Relaxed structures: GaN/In0.25Al0.1875Ga0.5625N on GaN(10−10)

Each layer is strained to the substrate's lattice, and an alloy is one quasirandom cell.

Bulk In0.25Al0.1875Ga0.5625N, strained in its (10-10) plane (3 Al, 9 Ga, 4 In and 16 N atoms), relaxed in r2SCAN+rVV10:
32
Lattice="10.362 0 0 0 6.364 0 0 -3.182 5.7262" pbc="T T T"
N 5.837 4.7 0.811
N 0.675 1.459 0.909
Ga 3.818 1.594 0.948
Ga 9.118 1.566 0.948
Ga 3.88 4.772 0.916
Ga 9.055 4.782 0.92
N 0.616 4.91 0.891
N 5.731 1.683 0.998
N 3.316 3.204 1.821
Al 1.292 -0.009 1.893
N 8.548 -0.005 1.942
In 1.231 3.2 1.927
Ga 6.497 3.187 1.875
N 8.477 3.173 1.904
N 3.211 -0.015 1.966
In 6.436 -0.005 1.963
N 0.717 0.003 3.741
N 6.02 3.069 3.748
Al 3.778 0.017 3.842
Ga 9.143 0.008 3.806
In 3.905 3.164 3.817
Ga 9.035 3.151 3.829
N 5.645 0.149 3.894
N 0.61 3.167 3.929
Ga 1.256 -1.589 4.791
N 8.6 -1.578 4.79
N 3.201 -1.482 4.823
In 6.492 -1.541 4.798
N 3.172 1.481 4.838
N 8.384 1.548 4.78
Ga 1.256 1.58 4.799
Al 6.478 1.571 4.759

A superlattice of the two layers (6 Al, 50 Ga, 8 In and 64 N atoms), relaxed in r2SCAN:
128
Lattice="10.362 0 0 0 6.364 0 0 0 22.475" pbc="T T T"
N 5.851 4.796 0.841
N 0.67 1.609 0.92
Ga 3.825 1.618 0.942
Ga 9.091 1.598 0.906
N 0.615 4.756 0.903
Ga 3.879 4.756 0.9
Ga 9.031 4.767 0.872
N 5.758 1.597 1.077
N 8.415 0.003 1.807
Ga 1.282 3.197 1.849
N 8.406 3.182 1.819
Ga 1.278 6.352 1.815
N 3.227 6.351 1.819
N 3.227 3.206 1.87
Ga 6.452 3.216 1.859
Ga 6.457 6.354 1.862
Ga 9.057 0 3.66
N 0.638 3.185 3.678
Ga 3.876 3.19 3.692
N 5.828 3.204 3.695
Ga 9.051 3.185 3.666
N 0.646 6.363 3.66
Ga 3.87 6.362 3.667
N 5.824 6.352 3.692
Ga 1.284 1.592 4.587
N 3.237 1.591 4.592
Ga 6.464 1.593 4.588
N 8.418 1.59 4.587
Ga 1.282 4.774 4.593
N 3.232 4.779 4.603
Ga 6.47 4.779 4.617
N 8.421 4.777 4.593
N 0.648 1.595 6.426
Ga 3.877 1.593 6.432
N 5.831 1.591 6.426
Ga 9.059 1.592 6.433
N 0.649 4.769 6.431
Ga 3.876 4.773 6.437
N 5.828 4.776 6.441
Ga 9.062 4.773 6.437
Ga 1.288 0.001 7.337
N 3.24 0.002 7.347
Ga 6.472 3.183 7.341
Ga 6.469 0.002 7.351
N 8.42 0.001 7.359
Ga 1.284 3.182 7.363
N 3.236 3.182 7.361
N 8.427 3.182 7.367
Ga 3.883 0 9.18
N 0.654 3.182 9.216
Ga 3.877 3.182 9.204
N 5.83 3.185 9.16
Ga 9.063 3.182 9.218
N 0.643 6.362 9.158
N 5.836 6.361 9.189
Ga 9.059 6.361 9.201
Ga 1.286 1.562 10.106
N 3.235 1.576 10.107
Ga 6.472 1.604 10.081
N 8.424 1.585 10.144
Ga 1.288 4.8 10.11
N 3.24 4.789 10.113
Ga 6.469 4.759 10.101
N 8.424 4.775 10.15
N 0.65 1.436 11.929
Ga 3.875 1.569 11.943
N 5.804 1.683 11.868
N 5.814 4.682 11.915
N 0.65 4.922 11.935
Ga 9.085 1.559 11.985
Ga 3.877 4.794 11.954
Ga 9.083 4.792 11.993
N 3.326 3.18 12.798
In 1.236 3.177 12.931
Ga 6.517 3.158 12.876
N 8.496 3.173 12.947
Al 1.303 6.363 12.936
N 3.225 0.001 13.004
In 6.447 0.021 12.957
N 8.554 6.36 13
N 6.019 3.04 14.746
N 0.724 0.005 14.778
Ga 9.149 0.007 14.849
In 3.903 3.158 14.809
Al 3.794 0.019 14.866
N 5.661 0.148 14.899
Ga 9.052 3.147 14.858
N 0.631 3.166 14.946
Ga 1.27 1.58 15.826
Al 6.485 1.563 15.781
N 8.39 1.55 15.809
Ga 1.272 4.775 15.812
In 6.491 4.803 15.794
N 8.602 4.779 15.814
N 3.219 4.876 15.835
N 3.185 1.483 15.857
N 5.843 1.516 17.561
N 0.625 1.722 17.644
Ga 3.886 1.587 17.661
Ga 9.061 1.6 17.665
N 0.683 4.644 17.656
Ga 9.121 4.746 17.689
Ga 3.828 4.776 17.688
N 5.744 4.859 17.735
N 3.317 0.019 18.568
Ga 6.504 0.002 18.62
Al 1.301 3.173 18.63
N 8.487 6.354 18.645
In 1.231 0.015 18.693
N 3.222 3.167 18.706
In 6.435 3.174 18.724
N 8.545 3.177 18.672
N 0.714 3.185 20.463
Ga 9.138 3.191 20.526
N 6.013 6.257 20.492
Al 3.785 3.2 20.575
In 3.896 6.346 20.569
Ga 9.037 6.339 20.563
N 5.653 3.328 20.672
N 0.619 6.352 20.714
Ga 1.261 1.623 21.54
N 8.591 1.612 21.5
Ga 1.256 4.733 21.545
N 8.381 4.732 21.487
Al 6.48 4.77 21.509
In 6.482 1.627 21.581
N 3.211 1.715 21.566
N 3.172 4.649 21.574
